Relaxed structures: F-43m AlP(110) on R3c ZnSnO3(11-20)

2 cells of AlP(110) on 1 of ZnSnO3(11-20), with [001] along [1-10-1]; the film is strained by +4.5% and −3.6% in the plane and −0.3% along its normal. The learned potential PET-MAD placed the film on the substrate, for up to three pairs of terminations. DFT then relaxed up to 6 Å on each side of the interface, with the rest of the substrate held and the rest of the film rigid, and the same atoms of each slab alone.

The strained slab of F-43m AlP(110) alone (20 Al and 20 P atoms), relaxed in r2SCAN+rVV10:
40
Lattice="5.5677 0 0 0.5841 7.6424 0 0 0 30.72" pbc="T T F"
P 1.428 0.329 6.52
P 1.72 4.15 6.52
Al 0.441 2.308 7.131
Al 0.733 6.129 7.131
Al 2.671 0.389 8.533
Al 2.963 4.21 8.533
P 4.22 2.241 8.626
P 4.512 6.062 8.626
P 1.321 0.339 10.523
P 1.613 4.16 10.523
Al 5.623 2.312 10.561
Al 5.915 6.133 10.561
Al 2.683 0.392 12.469
P 4.227 2.244 12.469
Al 2.975 4.214 12.469
P 4.519 6.065 12.469
P 1.297 0.333 14.395
Al 5.613 2.303 14.395
P 1.589 4.155 14.395
Al 5.905 6.124 14.395
Al 2.683 0.392 16.321
P 4.227 2.244 16.321
Al 2.975 4.214 16.321
P 4.519 6.065 16.321
P 1.297 0.333 18.248
Al 5.613 2.303 18.247
P 1.589 4.155 18.248
Al 5.905 6.124 18.247
Al 2.696 0.392 20.149
Al 2.988 4.213 20.149
P 4.249 2.243 20.186
P 4.542 6.064 20.186
P 1.3 0.326 22.085
P 1.592 4.148 22.085
Al 5.612 2.288 22.17
Al 5.904 6.11 22.17
Al 3.098 0.382 23.573
Al 3.39 4.204 23.573
P 4.367 2.23 24.183
P 4.659 6.051 24.183
